Relaxed structures: BeTi on amorphous ZrO2

The learned potential PET-MAD made the oxide and the electrode by melting and quenching. DFT then relaxed the atoms toward forces of 0.1 eV/Å.

A periodic stack of oxide and electrode (Be47O84Ti47Zr42), relaxed in r2SCAN:
220
Lattice="10.5 0 0 0 10.5 0 0 0 25.9135" pbc="T T T"
O 8.631 0.894 0.038
Zr 4.736 6.323 0.014
Zr 3.691 9.629 0.142
Zr 3.423 2.707 0.192
Zr 1.164 6.053 0.352
Zr 9.418 9.454 0.786
Zr 10.07 2.48 0.933
O 8.11 7.662 0.899
Zr 6.785 1.177 1.159
O 0.305 0.521 1.281
O 3.228 0.734 1.296
O 5.282 2.824 1.346
O 0.479 4.351 1.251
O 0.272 7.865 1.278
O 4.954 8.195 1.299
O 8.066 2.929 1.654
O 7.699 9.916 1.907
Zr 6.71 4.497 1.997
O 4.89 5.753 1.968
O 2.753 3.124 2.155
O 2.11 6.163 2.299
Zr 6.853 8.09 2.4
O 2.593 8.972 2.37
Zr 1.793 0.386 2.735
O 7.528 6.108 2.88
Zr 3.795 7.317 2.935
O 5.802 1.042 3.095
O 0.223 2.475 3.092
Zr 1.344 4.289 3.261
Zr 0.85 7.677 3.296
Zr 4.35 2.688 3.411
O 10.407 5.827 3.557
O 0.316 9.704 3.612
O 6.019 3.878 3.82
O 5.386 7.872 3.932
O 8.452 0.823 4.127
O 7.827 8.394 4.234
O 2.924 1.246 4.251
O 3.172 4.314 4.38
O 2.479 7.475 4.571
Zr 8.687 6.351 4.666
Zr 9.548 2.438 4.87
Zr 6.522 0.855 4.988
O 8.672 4.317 5.14
O 10.252 7.748 5.129
Zr 9.327 9.653 5.128
O 0.765 3.817 5.385
O 5.03 2.254 5.498
O 6.838 6.155 5.787
O 5.027 10.1 5.792
Zr 6.178 8.251 5.883
O 7.608 2.271 6.004
Zr 6.493 4.076 6.012
O 10.02 0.892 6.235
Zr 3.514 0.91 6.317
O 2.004 10.002 6.326
Zr 2.664 4.537 6.365
O 4.365 7.422 6.424
O 7.504 10.008 6.375
Zr 2.454 8.021 6.654
Ti 10.018 4.582 6.822
O 1.259 6.096 6.881
O 4.737 4.851 7.023
O 2.791 2.67 7.133
Ti 10.136 7.46 7.131
Ti 8.585 1.717 7.616
Be 4.723 6.484 7.561
Be 8.172 9.2 7.606
Ti 0.439 10.237 7.59
Ti 7.665 6.474 7.652
Be 7.895 4.149 8.335
Ti 1.314 5.708 8.937
Ti 2.275 3.008 8.981
Be 9.399 5.607 9.013
Ti 5.22 4.737 9.054
Ti 6.144 10.299 9.146
Be 1.311 8.508 9.2
Be 3.19 9.713 9.176
Be 8.865 0.034 9.373
Ti 9.27 7.97 9.519
Ti 9.908 3.296 9.592
Ti 6.128 7.601 9.618
Ti 6.967 2.347 9.797
Ti 1.046 0.787 10.02
Ti 3.41 7.13 9.981
Ti 3.878 1.286 10.554
Ti 7.456 5.391 10.558
Be 3.432 4.368 10.916
Be 10.216 5.563 10.953
Be 4.472 9.286 10.991
Be 7.778 9.395 10.989
Be 0.9 7.463 11.08
Be 2.273 9.332 11.209
Be 10.185 9.522 11.175
Be 1.857 5.672 11.317
Ti 8.916 1.37 11.429
Be 5.012 5.842 11.485
Ti 1.034 3.377 11.735
Ti 5.705 3.427 11.672
Ti 6.055 0.534 11.862
Ti 8.849 7.346 12.075
Ti 8.848 4.158 12.533
Ti 1.057 0.926 12.644
Ti 6.11 8.003 12.634
Ti 3.229 7.312 12.899
Ti 3.469 2.546 12.988
Be 2.75 4.857 13.023
Be 6.681 5.441 12.965
Be 7.384 2.069 13.228
Ti 0.826 8.832 13.334
Ti 8.686 9.892 13.302
Ti 0.636 6.15 13.43
Ti 3.615 10.097 13.472
Be 9.572 2.118 13.848
Be 4.721 5.307 13.757
Be 6.056 3.606 14.046
Be 5.998 10.027 14.029
Be 5.409 1.562 14.265
Ti 8.36 6.521 14.489
Ti 1.494 3.08 14.574
Be 7.976 3.432 14.801
Be 7.159 8.8 15.087
Ti 0.842 0.47 15.24
Ti 10.059 4.463 15.213
Be 4.27 3.495 15.315
Ti 4.768 7.846 15.251
Be 2.131 8.104 15.295
Ti 7.799 0.718 15.355
Be 3.365 1.528 15.477
Ti 2.858 5.622 15.512
Ti 9.559 8.761 15.66
Be 9.632 2.173 15.946
Ti 6.254 5.208 15.922
Be 0.412 6.775 15.948
Be 6.358 2.659 15.984
Be 3.09 9.932 15.993
Ti 5.36 0.074 16.32
Be 7.197 7.329 16.515
Be 2.538 3.355 16.889
Be 8.223 3.382 16.866
Be 1.3 9.266 17.002
Be 9.643 0.327 17.103
Be 0.889 5.106 17.095
Ti 8.858 5.731 17.239
Be 4.797 2.34 17.331
Be 2.053 7.109 17.316
Be 4.364 4.395 17.412
Be 4.319 6.466 17.542
Ti 7.515 9.277 17.805
Be 10.377 7.848 17.899
Ti 2.67 1.098 18.068
Ti 7.674 1.43 18.125
Ti 0.128 2.722 18.088
Be 6.436 3.968 18.074
Ti 3.511 8.866 18.236
Be 2.518 5.092 18.373
Be 5.244 0.454 18.577
O 4.837 7.414 18.695
Zr 6.674 6.511 19.197
O 8.622 5.645 19.277
Zr 0.047 10.09 19.307
O 1.002 1.402 19.376
O 0.005 7.901 19.459
O 6.509 4.293 19.617
O 7.261 8.528 19.571
Zr 0.097 5.923 19.848
O 3.345 1.952 19.887
O 10.438 3.592 19.916
O 5.498 0.797 20.032
O 2.057 5.234 19.968
O 7.759 1.84 20.081
Zr 3.633 6.641 20.296
O 3.224 8.643 20.279
Zr 5.195 2.897 20.595
Zr 8.378 3.723 20.595
Zr 7.226 10.273 20.675
Zr 1.791 2.911 20.825
Zr 3.706 0.056 20.897
O 5.585 6.576 21.043
O 9.292 10.03 20.951
O 3.677 4.015 21.47
O 9.817 5.487 21.671
O 5.534 9.486 21.827
O 2.095 0.979 21.941
O 6.569 3.604 21.995
O 4.807 1.51 22.233
O 9.113 3.013 22.431
O 3.27 6.83 22.364
O 0.652 8.391 22.575
O 1.392 3.548 22.807
Zr 5.626 7.644 22.825
Zr 9.381 9.204 22.827
O 7.549 0.212 22.905
O 7.734 7.888 22.86
Zr 3.078 4.766 23.372
Zr 10.035 4.694 23.512
O 10.214 0.487 23.614
Zr 5.479 0.407 23.681
O 7.951 5.247 23.708
Zr 2.208 7.963 23.7
O 4.959 5.719 23.762
O 4.167 9.059 23.833
Zr 8.617 1.712 23.917
Zr 6.269 4.083 23.922
Zr 1.675 1.015 23.962
O 1.449 5.968 24.031
O 4.269 3.379 24.272
O 6.668 2.141 24.577
O 3.647 0.979 24.712
O 9.236 8.76 24.84
Zr 8.062 6.97 24.901
O 6.082 7.573 24.862
O 1.835 9.698 24.86
O 9.574 3.205 24.973
O 9.858 5.985 25.22
O 1.499 2.327 25.501
O 2.924 7.499 25.674
O 3.057 4.911 25.751
O 6.504 5.108 25.91
O 5.656 10.498 25.851

A periodic stack of oxide and electrode (Be47O84Ti47Zr42), relaxed in r2SCAN:
220
Lattice="10.5 0 0 0 10.5 0 0 0 25.7027" pbc="T T T"
O 8.061 9.034 0.059
Zr 2.171 2.392 0.154
O 5.983 6.383 0.237
O 3.47 0.764 0.418
Zr 7.212 4.587 0.367
O 7.287 2.47 0.823
O 0.733 1.162 1.053
O 0.63 3.757 1.093
Zr 9.327 7.903 1.144
Zr 9.347 2.317 1.153
O 3.366 6.024 1.327
Zr 2.034 7.765 1.397
O 0.375 6.194 1.645
O 6.018 0.333 1.687
O 0.422 8.971 2.041
O 3.38 2.812 2.114
O 8.639 4.199 2.17
O 5.986 4.463 2.165
O 3.59 9.137 2.212
O 8.755 0.568 2.253
Zr 4.036 0.809 2.384
O 8.177 7.395 2.644
Zr 4.024 4.701 2.737
Zr 0.481 0.347 2.899
Zr 0.102 4.564 3.056
O 10.374 2.349 3.289
Zr 7.05 0.248 3.48
O 2.225 7.511 3.553
O 2.362 0.514 3.671
Zr 7.274 3.975 3.724
O 6.06 8.928 3.662
O 2.043 4.689 3.911
O 4.679 6.402 3.946
O 5.266 1.141 3.991
Zr 4.105 8.314 3.975
O 10.195 6.211 4.22
Zr 7.54 7.731 4.459
O 7.578 2.057 4.592
O 5.028 3.896 4.678
O 9.205 4.003 4.741
O 8.358 9.54 4.73
O 7.215 5.654 4.835
O 0.122 0.239 5.058
Zr 1.331 6.633 5.133
Zr 9.653 2.105 5.461
Zr 2.961 3.698 5.6
O 1.252 2.596 5.826
O 3.382 9.114 5.837
Zr 2.035 0.519 5.95
Zr 5.32 5.707 5.963
O 5.924 7.773 6.046
O 3.749 1.758 6.107
Zr 5.809 2.184 6.068
O 3.115 5.827 6.053
O 6.177 0.185 6.446
O 8.685 7.357 6.414
O 0.752 8.194 6.368
Zr 8.745 5.183 6.51
Zr 9.502 9.418 6.574
O 7.014 3.903 6.743
O 0.516 5.444 6.81
O 8.737 0.822 6.927
Ti 5.063 9.273 7.082
O 9.603 3.145 7.309
Ti 2.35 8.532 7.546
Be 3.683 1.652 7.703
Ti 7.099 7.457 7.815
Ti 1.15 3.165 7.853
Ti 2.411 5.566 7.947
Ti 10.431 7.003 7.988
Ti 7.133 0.371 8.203
Be 4.04 3.846 8.33
Ti 9.893 1.344 8.548
Ti 6.214 4.924 8.473
Ti 7.988 3.091 8.571
Be 5.555 2.314 8.746
Be 4.604 7.236 8.783
Ti 1.918 0.341 9.06
Be 8.407 5.654 9.118
Be 8.416 8.988 9.137
Be 0.014 9.182 9.534
Be 3.829 9.156 9.481
Be 4.749 0.606 9.62
Be 3.248 2.415 9.569
Be 6.008 9.025 9.56
Ti 1.859 7.269 9.878
Be 4.029 5.54 10.057
Be 2.299 4.287 10.156
Be 9.351 7.281 10.219
Be 1.081 2.478 10.267
Be 9.056 0.181 10.381
Ti 10.343 4.923 10.457
Ti 6.578 6.63 10.601
Be 7.768 4.262 10.774
Ti 7.043 1.418 10.902
Be 9.392 2.463 10.889
Ti 5.292 3.476 10.891
Be 4.217 7.586 11.001
Be 2.508 9.305 11.167
Ti 7.889 8.956 11.635
Ti 0.544 0.546 11.677
Ti 3.11 1.305 11.697
Ti 5.064 9.791 11.974
Be 3.234 3.91 12.094
Ti 0.235 8.31 12.109
Be 4.465 5.743 12.211
Ti 1.717 5.92 12.204
Be 6.521 5.004 12.488
Ti 8.816 6.287 12.638
Ti 0.862 3.329 12.662
Be 2.17 9.862 13.12
Ti 8.74 0.696 13.171
Ti 8.307 3.345 13.166
Ti 6.217 7.456 13.178
Ti 3.36 7.774 13.302
Ti 5.889 1.794 13.432
Be 4.913 4.09 13.397
Be 3.392 2.674 13.896
Be 9.057 8.639 13.861
Be 3.834 0.507 13.985
Be 1.739 1.243 14.015
Be 0.305 10.055 14.241
Ti 6.91 9.729 14.277
Be 10.218 2.203 14.516
Be 7.12 5.257 14.513
Ti 2.692 5.127 14.581
Be 5.071 5.87 14.551
Ti 10.328 4.872 14.713
Ti 0.777 7.644 14.711
Be 4.558 9.284 14.83
Be 1.521 3.03 15.247
Be 2.438 9.763 15.172
Be 5.415 0.575 15.638
Ti 5.303 3.499 15.676
Ti 8.621 6.895 15.671
Ti 8.167 1.597 15.788
Be 3.228 7.686 15.844
Be 8.076 4.163 16.051
Ti 5.912 7.809 16.16
Ti 3.361 1.635 16.275
Ti 9.085 9.451 16.307
Ti 0.685 0.877 16.399
Be 4.16 5.743 16.41
Be 6.385 5.508 16.515
Be 10.236 3.192 16.695
Be 1.374 8.911 16.803
Ti 1.424 6.25 16.914
Be 9.535 5.183 17.325
Ti 3.993 9.622 17.311
Ti 2.395 3.851 17.589
Ti 5.867 1.765 17.652
Be 8.492 3.129 17.918
Be 7.61 6.413 17.943
O 5.397 8.397 18.015
O 9.024 9.528 18.263
Ti 5.005 6.508 18.527
Ti 9.44 0.896 18.681
Zr 9.941 7.554 18.653
Be 2.075 8.623 18.694
Ti 1.851 1.013 18.845
O 3.682 4.959 19.125
Zr 7.124 9.063 19.062
O 5.905 2.63 19.294
O 8.804 2.725 19.407
O 1.925 2.944 19.368
Zr 0.033 4.153 19.806
Zr 2.249 6.337 20.008
Zr 4.042 3.189 20.131
O 0.326 0.599 20.223
O 1.873 8.486 20.186
O 5.608 9.841 20.239
O 0.083 6.249 20.271
O 7.985 0.242 20.384
O 4.338 7.257 20.537
O 8.778 8.214 20.48
O 3.044 0.817 20.579
Zr 7.273 3.327 20.752
O 5.766 4.731 20.863
Zr 3.637 9.345 20.883
O 8.66 4.755 21.09
O 5.468 2.3 21.706
Zr 9.431 9.939 21.675
O 0.399 3.129 21.779
Zr 9.151 6.591 21.843
Zr 6.428 0.409 21.925
Zr 1.689 1.416 22.008
O 3.006 3.057 21.989
Zr 5.327 6.295 22.015
O 2.168 6.653 22.125
O 7.982 2.234 22.319
O 10.207 8.278 22.637
O 4.832 9.828 22.559
Zr 1.82 4.676 22.699
O 7.249 6.847 22.753
O 2.369 9.527 22.773
O 10.492 0.743 22.938
O 7.824 9.904 22.935
O 4.066 4.955 22.992
O 10.371 5.648 23.25
Zr 9.553 2.504 23.545
Zr 4.624 2.856 23.568
Zr 1.456 7.836 23.622
O 2.94 1.428 23.825
O 4.867 7.225 23.798
O 5.792 1.268 24.155
O 0.975 3.284 24.286
Zr 3.846 10.054 24.397
O 5.976 4.222 24.525
O 2.077 5.865 24.595
Zr 6.776 7.739 24.69
Zr 4.191 5.686 25.041
O 8.962 1.249 25.069
O 9.033 3.852 25.118
O 5.675 9.385 25.098
O 3.605 3.685 25.238
O 2.762 8.524 25.263
Zr 0.081 5.332 25.379
O 0.379 7.597 25.399
Zr 7.048 0.476 25.624
O 8.561 6.299 25.64

A periodic stack of oxide and electrode (Be47O84Ti47Zr42), relaxed in r2SCAN:
220
Lattice="10.5 0 0 0 10.5 0 0 0 25.4691" pbc="T T T"
O 2.971 2.302 0.014
Zr 3.988 4.226 0.042
Zr 7.569 2.186 0.096
O 9.362 3.484 0.236
O 5.755 5.416 0.223
O 1.813 8.316 0.304
O 2.73 5.78 0.742
O 0.93 0.857 0.752
O 9.848 8.933 0.811
O 8.702 0.659 0.888
O 6.219 0.402 0.999
O 3.549 0.041 1.329
O 8.071 5.823 1.438
O 1.123 3.366 1.68
Zr 6.07 6.832 1.675
O 4.716 8.309 1.652
O 7.218 3.214 1.751
O 7.386 8.45 1.786
O 0.056 5.841 2.01
Zr 2.635 1.793 2.111
Zr 2.788 8.623 2.094
O 3.679 3.817 2.153
Zr 9.251 7.443 2.197
Zr 10.101 0.127 2.297
Zr 9.293 3.985 2.37
Zr 1.975 5.083 2.683
Zr 5.486 10.279 2.876
O 1.605 10.352 2.955
O 4.505 1.605 3.063
O 9.761 1.964 3.084
O 2.284 7.069 3.302
O 9.935 8.911 3.418
Zr 6.135 3.061 3.479
O 5.763 6.321 3.499
O 3.869 9.425 3.841
O 6.798 1.246 3.947
O 7.891 4.158 3.908
O 0.023 4.216 4.077
O 2.041 2.058 4.224
O 8.494 6.959 4.195
O 6.498 9.286 4.394
O 2.665 4.865 4.646
Zr 2.504 10.452 4.931
Zr 0.008 2.296 5.062
O 9.357 0.315 5.167
O 5.21 3.655 5.174
Zr 6.342 7.371 5.155
Zr 9.039 5.181 5.409
Zr 9.779 8.3 5.464
O 1.463 8.685 5.505
Zr 3.267 3.143 5.603
O 0.304 6.401 5.59
Zr 2.423 6.767 5.59
Zr 7.341 0.233 5.712
O 4.442 7.117 5.931
O 3.88 1.031 6.003
O 9.09 3.224 6.14
O 7.075 5.668 6.186
O 1.043 0.591 6.356
Be 10.026 0.241 6.596
O 7.91 8.684 6.561
O 1.387 3.096 6.675
O 6.835 2.021 6.799
Zr 6.08 4.029 7.163
Be 0.167 6.482 7.204
O 3.941 3.592 7.514
Ti 1.429 9.234 7.5
Ti 4.147 10.308 7.507
Ti 8.044 6.831 7.627
Be 6.548 8.985 7.772
Ti 4.612 7.268 7.885
Ti 8.666 2.612 7.984
Ti 0.973 1.607 8.088
Ti 1.298 4.335 8.234
Be 3.774 5.016 8.221
Ti 6.171 0.999 8.346
Be 2.121 6.734 8.43
Ti 8.996 9.581 8.401
Be 9.55 5.109 8.607
Ti 3.879 2.599 9.251
Be 7.624 4.702 9.377
Ti 10.284 7.467 9.411
Be 3.011 8.486 9.496
Be 3.15 0.264 9.731
Be 6.263 3.031 9.652
Be 5.511 5.245 9.682
Be 5.059 9.14 9.683
Be 7.032 9.869 9.844
Be 9.861 0.984 9.927
Ti 7.289 7.463 9.874
Be 2.947 5.485 10.082
Be 7.826 1.417 10.204
Ti 0.971 9.713 10.278
Be 1.357 1.703 10.382
Ti 9.961 3.332 10.418
Be 0.741 5.491 10.399
Be 2.036 3.629 10.584
Be 8.993 5.614 10.613
Ti 5.496 0.841 11.077
Be 1.868 7.43 11.184
Ti 8.916 9.599 11.274
Ti 4.4 7.123 11.354
Be 6.193 8.865 11.604
Ti 7.326 3.601 11.747
Be 3.302 9.411 11.677
Ti 4.521 3.902 11.761
Ti 6.844 6.085 11.846
Ti 3.056 1.571 12.008
Be 0.35 0.78 12.136
Be 0.965 2.852 12.297
Ti 9.918 7.079 12.279
Ti 1.865 5.269 12.561
Ti 8.615 1.834 12.709
Be 0.834 9.083 12.685
Be 7.122 10.371 12.839
Be 7.646 8.282 13.036
Ti 9.616 4.479 13.394
Ti 5.416 1.922 13.559
Be 4.17 5.662 13.6
Ti 2.802 7.744 13.733
Be 5.676 7.281 13.797
Ti 4.974 9.697 13.778
Be 7.754 6.425 14.005
Ti 9.385 10.107 14.028
Ti 2.26 0.017 14.069
Ti 2.922 3.284 14.138
Ti 6.279 4.384 14.266
Ti 0.339 1.957 14.437
Be 0.487 6.42 14.584
Be 9.335 7.683 14.614
Be 7.199 0.629 14.827
Be 0.778 8.608 14.882
Be 2.314 5.461 14.969
Be 4.003 1.187 15.451
Ti 8.52 2.875 15.461
Ti 7.287 8.565 15.585
Be 6.267 6.343 15.664
Be 4.224 5.466 15.835
Be 6.125 2.141 15.91
Be 4.424 3.267 15.943
Ti 0.401 4.148 16.045
Be 2.142 1.834 16.14
Ti 8.616 5.816 16.129
Ti 4.616 8.06 16.118
Be 0.442 10.37 16.109
Be 5.616 0.009 16.243
Be 8.665 0.227 16.376
Ti 1.736 6.959 16.647
Ti 2.716 9.78 16.748
Ti 9.777 8.364 17.043
Ti 6.1 4.476 17.18
Be 4.618 1.774 17.451
Ti 10.303 1.759 17.531
Ti 2.743 4.104 17.506
Be 7.341 9.56 17.767
Ti 8.816 3.993 18.031
Ti 7.113 1.539 18.118
Ti 6.832 6.947 18.136
O 2.05 5.838 18.306
O 6.978 3.443 18.684
Zr 4.021 6.511 18.671
O 2.863 10.14 18.675
O 5.082 1.521 18.928
Zr 4.89 9.78 18.865
O 9.995 8.439 19.096
O 7.077 10.248 19.18
O 0.498 1.337 19.309
O 2.728 3.33 19.31
Zr 1.024 9.87 19.406
Zr 0.511 6.571 19.546
O 9.736 4.796 19.565
Zr 4.9 3.525 19.658
O 5.363 7.883 19.714
Zr 0.731 3.277 20.04
O 7.487 6.549 20.001
Zr 8.242 8.703 20.092
O 1.972 7.856 20.352
O 4.124 5.528 20.748
O 1.299 5.124 20.959
O 9.314 10.24 21.029
O 4.274 10.207 21.081
O 6.443 4.276 21.249
Zr 8.423 4.883 21.194
Zr 5.806 6.611 21.347
O 9.628 6.945 21.27
O 1.639 10.205 21.358
O 4.173 2.851 21.495
O 9.325 3.022 21.504
O 6.876 1.318 21.711
O 1.699 2.679 21.891
O 7.296 8.566 21.947
Zr 2.93 1.078 22.022
Zr 2.792 4.52 22.165
Zr 2.626 8.416 22.167
Zr 8.879 1.137 22.331
O 4.664 7.998 22.333
Zr 5.83 9.96 22.416
O 7.635 6.026 22.757
Zr 5.827 2.875 22.863
O 2.591 6.495 23.092
Zr 9.123 7.662 23.094
O 4.672 1.131 23.184
O 0.763 8.178 23.382
O 4.463 4.369 23.508
O 2.594 10.229 23.726
O 0.021 1.351 23.814
O 9.203 9.592 23.836
O 7.502 3.621 23.906
O 7.457 0.82 24.009
O 1.758 4.325 24.235
O 9.879 6.096 24.347
O 5.671 9.514 24.39
Zr 1.414 6.489 24.702
Zr 0.635 9.886 24.662
O 7.72 7.544 24.764
Zr 7.888 5.426 24.852
O 5.494 2.535 25.119
Zr 0.761 2.749 25.136
Zr 4.578 0.613 25.178
Zr 7.672 9.542 25.402

A periodic stack of oxide and electrode (Be47O84Ti47Zr42), relaxed in r2SCAN:
220
Lattice="10.5 0 0 0 10.5 0 0 0 25.5452" pbc="T T T"
O 8.674 3.207 0.058
O 6.121 4.061 0.112
Zr 7.883 5.362 0.103
O 2.755 5.502 0.057
Zr 7.405 8.869 0.052
O 8.198 0.232 0.159
Zr 6.863 1.887 0.361
Zr 4.209 9.395 0.37
Zr 4.707 5.792 0.525
O 0.102 1.512 0.8
O 0.583 4.029 0.884
O 8.649 7.425 1.078
O 10.474 9.338 1.207
O 2.774 10.156 1.372
O 4.058 7.578 1.48
O 0.766 6.869 1.659
O 6.091 9.195 1.783
O 5.473 1.489 1.903
Zr 1.806 5.17 1.871
O 8.502 4.774 2.031
Zr 9.573 2.984 2.106
O 3.807 4.54 2.109
O 6.12 6.168 2.14
Zr 1.111 0.29 2.235
O 7.913 1.851 2.212
O 2.472 1.839 2.862
Zr 9.782 8.001 2.917
Zr 4.342 2.785 3.106
Zr 5.234 7.766 3.205
Zr 6.783 0.301 3.287
O 0.574 4.24 3.435
O 8.546 9.605 3.392
O 10.395 1.581 3.464
Zr 7.281 5.276 3.576
O 6.053 3.707 3.809
O 0.66 9.486 3.865
O 8.577 6.796 4.112
O 0.569 6.97 4.32
O 3.635 7.28 4.337
O 5.773 9.346 4.429
Zr 1.501 2.698 4.488
O 5.346 1.412 4.558
O 3.287 3.488 4.737
O 6.081 6.585 4.85
O 8.418 4.036 4.851
O 7.885 1.087 4.987
Zr 9.649 0.066 5.11
Zr 10.05 5.416 5.214
Zr 2.027 8.211 5.171
O 2.871 10.167 5.431
Zr 6.784 2.775 5.562
O 0.763 1.323 5.882
Zr 4.753 0.099 6.146
O 0.632 3.786 6.087
Zr 4.372 5.98 6.117
O 8.85 8.969 6.159
O 5.62 4.295 6.334
Zr 7.261 7.673 6.272
O 2.306 6.306 6.419
O 8.689 6.075 6.711
Be 0.368 2.438 6.954
O 5.974 9.222 7.076
Ti 1.777 0.043 7.181
O 5.706 1.763 7.163
Ti 1.524 4.843 7.528
Be 10.02 6.302 7.641
Be 4.659 8.216 7.593
Ti 9.96 8.965 7.809
Ti 5.31 3.74 8.129
Ti 2.074 7.62 8.09
Be 5.775 6.583 8.343
Ti 8.102 5.099 8.394
Be 10.253 0.748 8.529
Be 5.865 1.394 8.743
Be 3.458 1.457 8.709
Be 9.38 2.765 8.734
Be 3.562 9.797 8.788
Be 3.871 5.568 8.942
Be 8.211 0.864 9.005
Be 1.141 2.34 8.97
Ti 6.283 9.358 9.061
Be 7.726 7.355 9.24
Be 2.946 3.584 9.359
Be 10.396 4.554 9.44
Be 7.315 2.908 9.482
Be 1.878 5.593 9.784
Ti 10.31 7.058 9.87
Ti 1.224 9.496 9.914
Ti 4.21 7.833 10.225
Ti 6.188 5.39 10.368
Ti 8.813 9.325 10.397
Be 4.591 0.179 10.482
Ti 10.023 1.486 10.841
Ti 5.022 2.756 10.783
Be 1.326 3.532 10.809
Ti 2.36 1.227 10.987
Be 6.66 7.944 10.951
Be 1.942 7.299 11.118
Ti 7.054 0.891 11.176
Ti 8.726 3.894 11.234
Ti 3.504 5.178 11.54
Be 0.728 5.439 11.628
Ti 8.331 6.418 11.761
Be 5.558 9.394 11.892
Ti 0.009 8.316 12.413
Be 2.875 3.025 12.543
Be 9.056 0.071 12.617
Ti 3.117 9.309 12.591
Be 0.682 0.159 12.744
Be 6.626 4.797 12.7
Be 8.595 2.032 12.815
Ti 5.278 6.987 12.834
Ti 4.723 1.186 12.928
Ti 0.367 2.796 13.109
Be 4.801 3.794 13.136
Be 6.693 2.701 13.2
Be 2.273 6.85 13.233
Ti 7.733 8.611 13.156
Be 2.273 1.232 13.485
Be 1.868 4.713 13.575
Be 8.394 4.124 13.738
Be 7.237 0.615 13.823
Ti 10.232 5.888 13.776
Be 3.791 5.491 14.177
Ti 1.515 8.999 14.618
Ti 5.401 9.432 14.62
Ti 7.603 6.294 14.659
Be 3.555 7.634 14.832
Be 3.443 0.51 14.982
Ti 9.496 10.029 15.007
Ti 3.196 3.167 15.202
Ti 5.963 4.365 15.217
Ti 8.775 2.243 15.256
Be 0.68 3.819 15.345
Be 5.368 6.986 15.479
Ti 5.676 1.614 15.677
Ti 1.618 6.112 15.686
Ti 0.994 1.319 15.797
Be 9.243 4.799 15.801
Ti 9.758 7.473 15.925
Be 7.339 8.37 15.937
Be 3.892 5.385 16.269
Be 3.373 9.445 16.31
Be 7.436 0 16.394
Be 9.28 0.84 17.119
Ti 0.863 9.348 17.118
Be 10.109 3.124 17.163
Ti 7.588 3.516 17.257
Ti 3.183 1.366 17.447
Ti 6.659 6.341 17.4
Ti 3.467 7.415 17.494
Ti 5.617 9.262 17.503
Ti 4.913 3.524 17.64
Ti 1.992 3.928 17.739
Ti 8.69 8.838 18.078
Ti 9.473 5.859 18.194
O 0.088 3.507 18.615
O 5.128 7.243 18.681
O 7.057 2.788 18.956
O 0.318 9.594 19.012
Zr 0.505 1.258 19.12
O 7.879 6.625 19.075
Zr 7.383 0.736 19.211
O 2.628 0.736 19.299
O 2.75 7.743 19.44
O 5.663 9.835 19.385
O 4.852 4.171 19.536
O 0.239 6.056 19.617
O 2.338 4.507 19.759
Zr 6.945 4.63 19.933
Zr 3.816 5.965 20.076
Zr 0.718 7.946 20.122
Zr 6.551 7.947 20.059
O 8.26 9.247 20.069
Zr 3.669 9.694 20.085
Zr 3.449 2.653 20.155
O 9.215 1.573 20.316
Zr 0.427 4.12 20.62
O 8.85 4.671 20.898
O 1.505 2.352 21.095
O 5.699 6.11 21.064
O 1.994 9.294 21.353
O 4.092 0.998 21.467
O 7.038 0.411 21.59
O 6.612 3.251 21.557
O 4.987 8.765 21.691
O 10.051 7.849 21.816
O 3.221 6.727 21.977
O 7.598 7.33 22
Zr 8.306 2.104 22.058
O 3.755 3.771 22.099
O 0.724 5.285 22.207
Zr 8.48 9.252 22.209
Zr 9.142 5.87 22.544
O 9.633 3.361 22.941
O 9.234 0.438 23.037
Zr 2.717 1.829 23.028
Zr 5.691 7.178 23.025
Zr 5.516 0.325 23.063
Zr 2.532 8.563 23.138
Zr 5.654 3.712 23.268
Zr 2.581 5.34 23.415
O 7.368 5.146 23.476
O 6.761 9.093 23.545
O 6.937 1.97 23.758
O 3.445 10.361 23.753
O 0.951 1.323 23.944
O 4.681 5.465 23.894
O 4.509 2.135 23.955
O 1.982 3.526 24.015
O 1.508 6.952 23.983
O 4.179 8 24.344
O 9.131 8.635 24.344
O 1.158 9.228 24.523
O 9.627 5.812 24.607
Zr 0.125 3.067 24.66
Zr 10.137 0.018 24.865
O 6.456 6.947 25.141
O 5.716 0.059 25.2
Zr 0.144 7.561 25.368
